Relaxed structures from a DFT study of an O vacancy holding one H in amorphous In-Ga-Zn oxide (In:Ga:Zn = 2:1:1)

They can include metastable forms and reference structures, such as a clean host or a free molecule. Learned potentials proposed many of the starting structures, and made any amorphous part.

A periodic cell (Ga18HIn36O98Zn18, charge +1), relaxed in HSE06:
171
Lattice="13.0742 0 0 0 13.0742 0 0 0 13.0742" pbc="T T T"
Zn 1.48 4.993 0.002
O 0.936 3.058 0.16
O 8.431 6.022 0.161
In 3.364 9.346 0.2
O 9.298 9.872 0.458
Zn 7.604 4.344 0.552
O 0.145 6.405 0.609
O 2.986 0.452 0.676
O 11.009 1.748 0.658
In 6.098 1.821 0.652
O 8.109 2.399 0.711
O 5.837 7.394 0.776
Ga 10.616 8.696 0.777
Zn 2.72 2.482 0.867
O 2.946 7.457 0.918
O 12.825 12.371 0.937
Zn 1.668 12.155 1.083
In 4.404 5.94 1.278
O 2.836 4.546 1.35
O 12.22 9.338 1.462
O 6.849 10.984 1.551
In 12.503 2.892 1.652
O 6.051 4.436 1.731
Ga 11.726 6.269 1.713
O 10.171 12.439 1.668
O 11.203 4.545 1.84
Zn 8.437 6.879 1.927
Zn 1.333 7.4 1.915
In 9.332 1.235 2.033
O 4.042 10.197 1.973
Zn 8.752 11.072 1.962
O 10.323 7.402 2.067
In 5.844 9.118 2.053
O 5.417 1.291 2.449
In 11.91 12.5 2.817
In 3.64 0.334 2.907
O 2.47 2.079 2.884
O 7.52 8.295 2.875
O 2.175 11.996 2.946
O 1.553 8.854 3.146
O 0.558 3.944 3.235
O 12.788 6.797 3.226
O 12.637 1.38 3.253
Zn 9.891 4.317 3.269
O 8.273 5.382 3.316
O 8.07 0.221 3.399
In 2.75 4.122 3.364
Ga 6.231 4.745 3.543
O 4.327 5.481 3.518
Ga 3.188 9.585 3.519
O 9.877 2.449 3.571
In 12.602 9.037 3.578
O 9.258 10.524 3.753
O 4.663 8.489 3.853
O 12.874 11.159 4.013
In 6.516 1.267 4.24
Ga 12.726 5.213 4.225
Ga 8.133 9.214 4.3
Ga 1.088 2.044 4.369
O 6.388 3.277 4.71
Ga 1.528 11.804 4.733
O 4.741 0.138 4.766
O 11.04 4.871 4.794
O 10.81 12.791 4.942
In 11.122 1.775 5.047
O 6.406 5.985 5.005
Ga 8.233 6.199 5.005
In 8.786 12.091 5.047
O 3.029 10.649 5.058
O 1.897 0.536 5.189
O 2.369 3.375 5.247
In 4.5 6.904 5.197
O 8.854 7.871 5.312
O 7.014 10.239 5.436
O 11.733 9.11 5.458
H 1.404 4.635 5.581
O 0.805 5.429 5.644
Zn 5.666 11.738 5.591
O 12.892 2.537 5.705
O 2.702 7.841 5.922
O 7.175 0.066 5.979
In 11.748 11.166 6.008
Zn 3.562 1.001 6.112
O 8.492 5.056 6.42
O 0.66 11.428 6.428
In 6.404 4.133 6.65
In 10.495 4.503 6.741
O 4.443 5.292 6.716
Zn 1.355 6.932 6.732
O 9.684 10.785 6.659
O 10.057 2.379 6.755
In 10.182 8.593 6.803
In 3.41 9.563 6.804
Zn 3.186 3.857 6.938
O 4.604 2.418 7.111
O 5.093 8.11 7.121
O 5.111 10.997 7.311
In 6.654 9.446 7.366
O 10.523 6.554 7.452
In 0.527 2.987 7.622
Zn 6.771 0.823 7.682
O 3.231 0.15 7.952
O 7.515 2.661 8.04
O 8.352 8.284 8.055
In 1.315 12.378 8.085
O 11.902 4.181 8.19
Zn 8.528 6.233 8.231
Ga 9.253 1.903 8.322
O 0.303 1.096 8.361
O 6.681 5.371 8.382
O 0.542 6.718 8.374
Zn 9.483 11.617 8.431
In 4.977 6.481 8.468
O 11.512 8.806 8.508
O 2.784 10.499 8.508
O 11.371 11.976 8.561
O 8.492 0.196 8.743
Ga 11.839 6.99 8.659
Ga 4.269 11.854 8.779
In 4.036 1.88 9.073
O 5.601 0.273 9.201
In 1.381 5.128 9.436
O 3.194 6.111 9.353
O 6.602 9.804 9.447
In 11.919 0.529 9.687
O 10.515 2.186 9.679
O 9.054 5.038 9.709
Ga 8.243 9.003 9.816
O 0.592 11.587 9.835
O 5.092 3.444 9.936
In 7.262 3.884 9.858
In 11.931 10.315 9.886
Ga 11.462 4.016 10.025
O 9.549 10.302 9.976
O 0.232 3.626 10.292
O 11.679 6.112 10.282
O 5.326 7.295 10.487
In 7.233 0.222 10.588
In 2.016 10.315 10.595
O 3.801 11.671 10.594
O 2.742 1.598 10.681
Zn 5.203 9.298 10.7
O 7.813 2.141 10.969
O 8.286 7.637 10.995
Ga 3.374 6.824 11.064
O 0.209 9.125 11.094
O 3.221 8.688 11.195
Zn 0.976 2.218 11.407
O 1.551 6.073 11.387
O 12.653 0.909 11.521
In 9.748 6.079 11.491
O 7.561 11.544 11.59
Ga 4.869 3.997 11.657
O 10.604 4.081 11.701
In 12.884 7.219 11.717
O 9.941 0.174 11.85
O 6.644 4.642 11.815
In 3.749 0.253 11.872
In 9.541 11.155 11.944
O 11.606 11.201 11.863
In 9.687 2.253 11.953
In 6.681 6.801 12.049
O 4.079 5.536 12.21
O 10.958 7.557 12.438
O 5.787 0.101 12.489
O 5.261 9.96 12.514
Ga 11.621 0.071 12.804
O 4.465 2.607 12.775
O 1.842 10.702 12.8
Ga 6.312 11.381 12.943
Zn 12.955 10.38 13.021

A periodic cell (Ga18HIn36O98Zn18, charge +1), relaxed in r2SCAN:
171
Lattice="13.0742 0 0 0 13.0742 0 0 0 13.0742" pbc="T T T"
Zn 1.536 5.032 0.039
O 0.956 3.091 0.113
O 8.466 6.053 0.178
In 3.327 9.362 0.224
O 9.257 9.851 0.486
O 11.002 1.749 0.62
In 6.152 1.877 0.612
Zn 7.647 4.384 0.593
O 2.971 0.509 0.656
O 8.163 2.457 0.733
O 0.124 6.408 0.661
O 5.801 7.363 0.79
Ga 10.603 8.697 0.802
Zn 2.725 2.528 0.913
O 2.918 7.436 0.912
O 12.792 12.342 0.917
Zn 1.638 12.219 1.038
In 4.376 5.905 1.33
O 2.809 4.504 1.454
O 12.19 9.387 1.488
In 12.474 2.93 1.567
O 6.811 11.025 1.57
O 10.131 12.423 1.59
O 6.057 4.435 1.735
O 11.12 4.533 1.805
Ga 11.753 6.222 1.832
In 9.367 1.256 2.047
Zn 8.481 6.877 1.961
Zn 1.336 7.358 1.961
In 5.843 9.123 2.005
O 4.011 10.226 2.002
Zn 8.701 11.097 1.968
O 10.372 7.411 2.116
O 5.448 1.306 2.406
In 3.716 0.258 2.824
O 7.546 8.322 2.831
In 11.825 12.321 2.795
O 2.082 12.104 2.917
O 2.464 2.034 2.957
O 12.55 1.252 3.13
O 0.522 3.899 3.137
O 1.535 8.847 3.139
O 8.324 5.391 3.334
O 12.822 6.725 3.332
O 8.104 0.198 3.375
Zn 9.942 4.33 3.351
In 2.61 4.13 3.548
Ga 3.207 9.482 3.526
O 9.914 2.453 3.612
Ga 6.171 4.705 3.56
O 4.278 5.389 3.581
In 12.567 8.974 3.61
O 9.286 10.538 3.741
O 4.67 8.37 3.756
O 12.872 11.09 4.038
Ga 1.023 1.575 4.103
In 6.544 1.255 4.222
Ga 8.125 9.237 4.277
Ga 12.923 5.104 4.361
O 4.75 0.13 4.718
O 6.414 3.259 4.696
Ga 1.545 11.679 4.715
O 11.217 4.726 4.873
In 11.236 1.787 5.039
O 6.355 5.959 5.008
Ga 8.171 6.201 5.012
O 3.107 10.632 5
O 10.866 12.778 4.96
In 8.814 12.108 5.07
In 4.455 6.885 5.212
O 1.86 0.381 5.254
O 1.423 5.31 5.332
O 8.797 7.875 5.308
O 6.98 10.242 5.403
O 0.087 2.495 5.546
O 2.886 2.976 5.476
O 11.715 9.074 5.498
H 1.936 2.786 5.599
Zn 5.673 11.762 5.592
O 2.681 7.927 5.856
O 7.197 0.078 5.983
Zn 3.65 1.105 6.043
In 11.767 11.144 6.1
O 8.442 5.028 6.4
O 0.733 11.235 6.447
Zn 1.309 6.888 6.479
In 6.319 4.056 6.681
O 9.638 10.765 6.656
O 10.177 2.317 6.765
In 10.405 4.479 6.761
O 4.339 5.296 6.758
In 10.125 8.591 6.801
In 3.384 9.602 6.827
Zn 2.684 4.379 6.897
O 5.088 2.238 7.125
O 5.06 8.117 7.125
O 5.107 11.031 7.313
In 6.631 9.466 7.359
O 10.453 6.544 7.452
Zn 6.674 0.989 7.619
In 0.477 2.99 7.656
O 3.273 0.241 7.889
In 1.373 12.397 7.993
O 7.668 2.709 8.099
O 0.481 6.666 8.122
O 8.314 8.292 8.064
O 0.249 1.064 8.246
O 11.872 4.195 8.161
Zn 8.49 6.247 8.232
Ga 9.321 1.847 8.324
O 6.669 5.381 8.365
Zn 9.453 11.609 8.42
In 4.955 6.486 8.496
O 11.488 8.796 8.49
O 2.793 10.592 8.524
O 11.366 11.936 8.458
Ga 11.822 6.985 8.606
O 8.502 0.183 8.74
Ga 4.304 11.933 8.793
In 4.09 1.967 8.986
O 5.606 0.297 9.245
O 3.132 6.206 9.364
In 1.294 5.264 9.453
O 6.561 9.806 9.465
In 11.989 0.433 9.69
O 10.57 2.159 9.699
O 9.081 5.068 9.713
Ga 8.218 9.025 9.826
O 0.56 11.675 9.791
O 5.09 3.545 9.896
In 7.291 3.898 9.873
In 11.924 10.301 9.858
Ga 11.467 3.986 10.003
O 9.544 10.31 9.97
O 0.27 3.59 10.161
O 11.78 6.118 10.25
O 5.3 7.279 10.533
In 7.272 0.209 10.565
O 2.751 1.685 10.591
In 2.012 10.41 10.605
O 3.79 11.745 10.616
Zn 5.181 9.306 10.725
O 7.775 2.152 11.037
O 8.285 7.644 10.99
O 0.242 9.149 11.042
Ga 3.367 6.856 11.103
O 3.216 8.733 11.207
Zn 1.011 2.252 11.379
O 1.523 6.117 11.421
O 12.692 0.929 11.525
In 9.78 6.1 11.485
Ga 4.856 4.025 11.642
O 7.552 11.514 11.588
O 10.657 4.098 11.694
O 9.951 0.168 11.793
In 3.793 0.395 11.837
O 6.637 4.658 11.846
In 12.878 7.275 11.767
O 11.611 11.196 11.835
In 9.692 2.264 11.939
In 9.537 11.14 11.967
In 6.7 6.82 12.079
O 3.978 5.497 12.244
O 10.935 7.646 12.386
O 5.81 0.124 12.493
O 5.268 9.942 12.558
O 4.463 2.598 12.734
Ga 11.617 0.076 12.78
O 1.813 10.731 12.804
Ga 6.295 11.405 12.942
Zn 12.937 10.397 13.039

A periodic cell (Ga18HIn36O98Zn18, charge +1), relaxed in HSE06:
171
Lattice="13.0742 0 0 0 13.0742 0 0 0 13.0742" pbc="T T T"
Zn 1.539 5.042 0.03
O 0.963 3.1 0.126
O 8.449 6.038 0.186
In 3.355 9.348 0.193
O 9.31 9.875 0.464
In 6.142 1.795 0.615
O 11.003 1.754 0.614
Zn 7.604 4.369 0.6
O 0.129 6.42 0.642
O 2.963 0.506 0.651
O 8.124 2.432 0.743
O 5.774 7.391 0.764
Ga 10.621 8.689 0.779
Zn 2.742 2.545 0.918
O 2.925 7.444 0.89
O 12.798 12.332 0.907
Zn 1.655 12.192 1.031
In 4.371 5.92 1.323
O 2.79 4.55 1.48
O 12.217 9.35 1.468
O 6.823 10.992 1.535
In 12.48 2.922 1.563
O 10.126 12.445 1.629
O 6.048 4.519 1.773
O 11.171 4.535 1.821
Ga 11.767 6.233 1.815
Zn 1.345 7.373 1.936
Zn 8.496 6.863 1.98
In 5.849 9.108 2.026
O 4.029 10.175 1.978
Zn 8.716 11.075 1.952
In 9.366 1.271 2.052
O 10.383 7.409 2.091
O 5.436 1.288 2.417
O 7.551 8.324 2.841
In 11.841 12.356 2.777
In 3.687 0.286 2.86
O 2.488 2.064 2.937
O 2.139 12.04 2.895
O 12.568 1.259 3.103
O 0.532 3.823 3.201
O 1.545 8.824 3.157
O 12.831 6.709 3.317
O 8.1 0.256 3.395
Zn 9.978 4.337 3.362
O 8.369 5.399 3.36
Ga 3.207 9.502 3.518
O 9.965 2.456 3.594
In 2.616 4.149 3.554
Ga 6.135 4.726 3.591
O 4.259 5.408 3.61
In 12.588 8.976 3.586
O 4.67 8.398 3.791
O 9.235 10.555 3.754
O 12.87 11.098 3.999
Ga 1.01 1.664 4.08
In 6.524 1.268 4.229
Ga 8.11 9.235 4.3
Ga 12.927 5.104 4.353
O 4.756 0.134 4.733
O 6.395 3.271 4.714
Ga 1.54 11.709 4.694
O 11.233 4.738 4.893
O 10.861 12.791 4.942
O 6.363 5.987 4.998
Ga 8.18 6.203 5.021
O 3.065 10.621 5.009
In 11.226 1.785 5.055
In 8.818 12.136 5.053
O 1.883 0.418 5.152
In 4.46 6.901 5.224
O 1.413 5.321 5.331
O 8.807 7.879 5.317
O 6.972 10.219 5.44
O 2.859 2.978 5.469
O 11.714 9.077 5.458
O 0.061 2.461 5.58
H 1.917 2.79 5.623
Zn 5.692 11.766 5.615
O 2.699 7.914 5.901
O 7.202 0.077 5.977
Zn 3.63 1.106 6.046
In 11.759 11.139 6.026
O 8.446 5.042 6.418
O 0.685 11.34 6.418
Zn 1.296 6.891 6.479
O 9.68 10.782 6.642
In 6.308 4.05 6.698
O 10.16 2.333 6.762
In 10.41 4.492 6.763
O 4.355 5.299 6.75
In 10.141 8.594 6.795
In 3.394 9.602 6.821
Zn 2.693 4.389 6.88
O 5.072 2.243 7.145
O 5.061 8.112 7.154
O 5.096 11.02 7.32
O 10.465 6.551 7.45
In 6.623 9.45 7.375
Zn 6.672 0.994 7.614
In 0.464 2.987 7.668
O 3.243 0.243 7.891
In 1.346 12.393 8.02
O 7.66 2.71 8.107
O 0.478 6.663 8.133
O 8.322 8.291 8.062
O 11.856 4.181 8.17
Zn 8.478 6.24 8.228
O 0.264 1.077 8.3
Ga 9.314 1.854 8.324
O 6.648 5.359 8.368
Zn 9.47 11.612 8.419
In 4.95 6.474 8.495
O 11.495 8.803 8.482
O 2.772 10.583 8.498
O 11.363 11.959 8.526
Ga 11.821 6.993 8.611
O 8.5 0.188 8.732
Ga 4.272 11.931 8.777
In 4.099 1.947 9.004
O 5.597 0.282 9.23
In 1.287 5.261 9.449
O 3.147 6.142 9.37
O 6.575 9.79 9.463
In 11.969 0.46 9.707
O 10.562 2.162 9.695
O 9.039 5.089 9.735
Ga 8.227 9.01 9.824
O 0.575 11.638 9.793
O 5.11 3.496 9.932
In 7.283 3.893 9.883
In 11.934 10.306 9.853
Ga 11.47 3.995 10.013
O 9.538 10.301 9.968
O 0.264 3.61 10.179
O 11.762 6.116 10.246
In 7.257 0.217 10.536
O 5.299 7.248 10.535
O 2.784 1.696 10.618
In 2.012 10.377 10.593
O 3.749 11.751 10.588
Zn 5.184 9.267 10.7
O 7.791 2.138 11.028
O 8.275 7.651 11.011
O 0.231 9.132 11.037
Ga 3.365 6.83 11.095
O 3.214 8.709 11.178
Zn 1.02 2.262 11.38
O 1.513 6.121 11.401
O 12.719 0.922 11.522
In 9.755 6.091 11.497
O 7.579 11.567 11.596
Ga 4.86 4.008 11.663
O 10.626 4.09 11.682
O 9.993 0.171 11.793
In 3.758 0.353 11.843
In 12.868 7.263 11.75
O 11.618 11.186 11.822
In 9.693 2.251 11.932
O 6.628 4.66 11.852
In 9.555 11.152 11.94
In 6.699 6.812 12.086
O 3.959 5.476 12.245
O 10.934 7.611 12.384
O 5.775 0.099 12.476
O 5.253 9.962 12.502
Ga 11.642 0.085 12.774
O 4.485 2.614 12.791
O 1.831 10.703 12.791
Ga 6.302 11.387 12.917
Zn 12.946 10.389 13.018

A periodic cell (Ga18HIn36O98Zn18, charge +1), relaxed in r2SCAN:
171
Lattice="13.0742 0 0 0 13.0742 0 0 0 13.0742" pbc="T T T"
Zn 1.505 4.976 0.024
O 0.952 3.037 0.164
O 8.462 6.051 0.177
In 3.361 9.344 0.196
O 9.306 9.842 0.481
O 3.008 0.434 0.626
In 6.172 1.817 0.575
Zn 7.636 4.372 0.565
O 11.031 1.748 0.672
O 8.167 2.443 0.724
O 0.149 6.374 0.657
O 5.811 7.402 0.765
Ga 10.626 8.655 0.762
Zn 2.747 2.455 0.858
O 2.92 7.449 0.938
O 12.814 12.335 0.945
Zn 1.657 12.184 1.035
In 4.396 5.931 1.294
O 2.856 4.483 1.368
O 12.239 9.34 1.408
O 6.871 10.982 1.541
In 12.551 2.865 1.686
O 6.062 4.468 1.717
O 10.196 12.425 1.654
O 11.215 4.481 1.88
Ga 11.8 6.186 1.85
In 9.362 1.238 2.045
Zn 8.504 6.873 1.951
Zn 1.379 7.305 2.021
In 5.863 9.12 2.034
O 4.041 10.232 1.965
Zn 8.767 11.083 1.961
O 10.417 7.389 2.11
O 5.452 1.278 2.373
In 3.694 0.246 2.825
O 2.467 1.975 2.853
O 7.553 8.287 2.862
O 2.118 11.984 2.918
In 11.909 12.453 2.85
O 8.082 0.15 3.35
O 12.625 1.347 3.278
O 0.664 3.879 3.342
Zn 9.922 4.304 3.338
O 8.302 5.385 3.329
O 12.896 6.687 3.322
O 1.558 8.796 3.252
In 2.841 3.995 3.408
Ga 6.241 4.771 3.531
O 4.303 5.473 3.525
In 12.55 9.034 3.472
Ga 3.205 9.588 3.509
O 9.823 2.433 3.637
O 9.37 10.487 3.73
O 4.665 8.463 3.805
O 12.823 11.087 4.081
In 6.544 1.265 4.189
Ga 8.186 9.212 4.278
Ga 1.115 1.974 4.379
Ga 12.886 5.091 4.459
O 6.383 3.283 4.648
O 4.726 0.192 4.725
Ga 1.558 11.765 4.729
O 11.122 4.794 4.848
O 6.368 6.005 5.013
Ga 8.203 6.194 5.025
O 3.119 10.69 5.02
In 8.798 12.062 5.034
O 10.837 12.768 4.994
In 11.161 1.768 5.056
In 4.417 6.929 5.2
O 1.814 0.463 5.269
O 2.645 3.046 5.294
O 8.94 7.846 5.256
O 7.088 10.288 5.403
O 12.153 8.744 5.544
Zn 5.641 11.816 5.608
O 12.933 2.617 5.681
O 0.918 5.665 5.804
Zn 0.765 7.693 5.767
O 7.199 0.078 5.962
Zn 3.571 1.297 5.972
O 2.613 7.913 5.957
In 11.824 11.192 6.137
O 8.445 5.022 6.411
O 0.769 11.248 6.448
In 6.229 4.082 6.623
Zn 2.488 4.519 6.584
O 9.807 10.635 6.596
O 4.254 5.311 6.669
O 10.112 2.293 6.788
In 10.416 4.427 6.766
In 10.255 8.503 6.777
In 3.385 9.6 6.813
O 5.035 2.275 7.088
O 5.069 8.121 7.082
H 0.529 6.076 7.283
In 6.651 9.453 7.326
O 5.127 11.017 7.291
O 10.488 6.492 7.457
Zn 6.632 1.01 7.572
In 0.493 2.981 7.651
O 3.289 0.251 7.871
O 8.35 8.26 8.011
In 1.408 12.41 8.009
O 7.643 2.656 8.113
O 11.849 4.164 8.221
Zn 8.448 6.213 8.189
O 0.488 6.564 8.163
O 0.271 1.056 8.282
Ga 9.297 1.798 8.35
O 6.608 5.343 8.315
In 4.911 6.476 8.429
Zn 9.502 11.547 8.372
O 11.408 11.902 8.421
O 11.578 8.72 8.479
O 2.805 10.599 8.506
O 8.536 0.099 8.727
Ga 11.804 6.889 8.668
Ga 4.319 11.937 8.758
In 4.059 1.965 8.97
O 5.613 0.298 9.204
O 3.15 6.156 9.369
O 6.6 9.795 9.419
In 1.398 5.092 9.46
In 12.005 0.397 9.698
O 10.557 2.089 9.727
O 9.012 5.086 9.7
In 7.267 3.868 9.846
Ga 8.241 8.986 9.778
In 11.955 10.254 9.843
O 0.573 11.644 9.786
O 5.071 3.518 9.897
O 9.59 10.258 9.921
Ga 11.471 3.925 10.049
O 0.242 3.562 10.29
O 11.745 6.074 10.306
In 7.274 0.164 10.524
O 5.321 7.287 10.472
O 2.739 1.649 10.602
In 2.04 10.384 10.583
O 3.825 11.713 10.582
Zn 5.214 9.298 10.684
O 7.761 2.108 11.022
O 8.292 7.66 11.001
O 0.264 9.109 11.038
Ga 3.385 6.84 11.076
O 3.227 8.708 11.189
Zn 0.997 2.178 11.423
O 1.55 6.056 11.409
In 9.758 6.083 11.47
O 7.568 11.46 11.54
O 12.672 0.869 11.552
Ga 4.872 4.008 11.644
O 10.584 4.067 11.693
In 3.816 0.345 11.808
O 6.656 4.639 11.825
In 12.905 7.225 11.768
O 11.619 11.174 11.803
O 9.916 0.132 11.9
In 9.55 11.094 11.924
In 9.666 2.225 11.96
In 6.687 6.811 12.047
O 4.064 5.531 12.223
O 10.95 7.618 12.361
O 5.84 0.079 12.457
O 5.275 9.94 12.51
O 4.482 2.568 12.717
Ga 11.596 0.069 12.842
O 1.836 10.711 12.782
Ga 6.335 11.365 12.918
Zn 12.963 10.391 12.976

A periodic cell (Ga18HIn36O98Zn18, charge +1), relaxed in HSE06:
171
Lattice="13.0742 0 0 0 13.0742 0 0 0 13.0742" pbc="T T T"
Zn 1.505 4.983 0.023
O 0.954 3.043 0.179
O 8.447 6.039 0.18
In 3.378 9.331 0.177
O 9.353 9.87 0.459
O 2.999 0.432 0.623
In 6.162 1.752 0.576
Zn 7.604 4.358 0.563
O 0.15 6.387 0.645
O 11.04 1.758 0.673
O 8.136 2.418 0.723
O 5.79 7.424 0.742
Ga 10.636 8.649 0.743
Zn 2.759 2.467 0.861
O 2.926 7.458 0.938
O 12.813 12.328 0.938
Zn 1.669 12.161 1.032
In 4.393 5.942 1.292
O 2.847 4.516 1.385
O 12.251 9.323 1.399
O 6.878 10.957 1.51
In 12.554 2.873 1.691
O 6.062 4.533 1.743
O 10.191 12.45 1.7
Ga 11.806 6.198 1.837
O 11.243 4.491 1.893
Zn 8.778 11.069 1.945
In 9.361 1.255 2.045
Zn 8.508 6.862 1.964
Zn 1.377 7.318 2.006
In 5.867 9.111 2.041
O 4.045 10.188 1.954
O 10.417 7.389 2.085
O 5.443 1.263 2.379
O 2.483 2.004 2.846
In 11.92 12.489 2.837
In 3.674 0.275 2.85
O 7.554 8.296 2.868
O 2.147 11.973 2.911
O 12.643 1.36 3.265
O 12.891 6.693 3.313
O 1.56 8.781 3.275
O 8.075 0.208 3.362
O 0.666 3.879 3.369
In 2.835 4.013 3.409
Zn 9.946 4.314 3.352
O 8.322 5.389 3.353
O 4.29 5.482 3.542
In 12.565 9.064 3.453
Ga 3.209 9.582 3.508
O 9.871 2.437 3.618
Ga 6.226 4.788 3.551
O 9.318 10.51 3.742
O 4.673 8.471 3.823
O 12.822 11.113 4.052
In 6.523 1.277 4.192
Ga 8.167 9.215 4.3
Ga 1.118 1.997 4.378
Ga 12.886 5.115 4.453
O 4.734 0.195 4.732
O 6.369 3.292 4.661
Ga 1.564 11.78 4.72
O 11.141 4.779 4.87
O 6.37 6.016 5.015
Ga 8.204 6.199 5.037
O 3.092 10.675 5.021
In 8.802 12.099 5.01
O 10.832 12.781 4.998
In 11.158 1.772 5.066
O 1.85 0.478 5.213
In 4.421 6.938 5.204
O 2.64 3.063 5.286
O 8.94 7.853 5.264
O 7.075 10.266 5.437
O 12.161 8.773 5.511
Zn 5.66 11.816 5.621
O 12.935 2.565 5.702
Zn 0.786 7.706 5.711
O 0.906 5.691 5.802
O 7.206 0.078 5.953
Zn 3.567 1.304 5.978
O 2.631 7.917 5.962
In 11.82 11.188 6.095
O 8.452 5.039 6.426
O 0.739 11.322 6.43
In 6.189 4.084 6.625
Zn 2.477 4.537 6.571
O 9.839 10.633 6.591
O 4.253 5.322 6.662
O 10.105 2.306 6.785
In 10.414 4.436 6.772
In 10.259 8.504 6.778
In 3.394 9.599 6.808
O 5.025 2.279 7.108
O 5.066 8.115 7.107
H 0.536 6.099 7.292
In 6.64 9.441 7.342
O 5.116 11.008 7.295
O 10.502 6.499 7.449
Zn 6.638 1.019 7.567
In 0.471 2.97 7.657
O 3.268 0.253 7.885
O 8.345 8.254 8.014
In 1.394 12.403 8.029
O 7.65 2.648 8.127
O 11.829 4.145 8.231
Zn 8.428 6.205 8.187
O 0.485 6.545 8.186
O 0.291 1.06 8.327
Ga 9.302 1.796 8.35
O 6.578 5.317 8.306
In 4.903 6.467 8.429
Zn 9.521 11.542 8.373
O 11.578 8.718 8.474
O 2.795 10.585 8.488
O 11.416 11.909 8.459
O 8.543 0.096 8.721
Ga 11.803 6.891 8.67
Ga 4.295 11.933 8.747
In 4.07 1.945 8.99
O 5.609 0.282 9.189
O 3.167 6.096 9.379
O 6.607 9.784 9.419
In 1.398 5.073 9.451
In 11.999 0.401 9.707
O 10.561 2.076 9.726
O 8.963 5.109 9.72
In 7.259 3.857 9.848
Ga 8.244 8.973 9.779
In 11.969 10.247 9.834
O 0.591 11.605 9.781
O 5.088 3.474 9.928
O 9.581 10.248 9.919
Ga 11.476 3.926 10.06
O 0.236 3.578 10.312
O 11.721 6.072 10.303
In 7.264 0.167 10.493
O 5.32 7.261 10.472
O 2.77 1.659 10.63
In 2.041 10.352 10.574
O 3.787 11.718 10.561
Zn 5.216 9.263 10.671
O 7.773 2.09 11.012
O 8.28 7.668 11.022
O 0.263 9.083 11.026
Ga 3.38 6.815 11.072
O 3.225 8.684 11.176
Zn 1.003 2.186 11.425
O 1.541 6.051 11.393
O 12.702 0.852 11.543
In 9.736 6.078 11.476
O 7.595 11.508 11.548
Ga 4.876 3.997 11.661
O 10.547 4.055 11.674
In 12.897 7.21 11.75
In 3.787 0.308 11.815
O 6.65 4.639 11.824
O 11.627 11.151 11.772
O 9.959 0.134 11.917
In 9.57 11.107 11.899
In 9.66 2.211 11.951
In 6.684 6.8 12.051
O 4.055 5.517 12.227
O 5.808 0.059 12.444
O 10.952 7.586 12.362
O 5.259 9.959 12.471
Ga 11.625 0.098 12.844
O 4.503 2.583 12.762
O 1.845 10.685 12.776
Ga 6.339 11.353 12.895
Zn 12.964 10.389 12.957
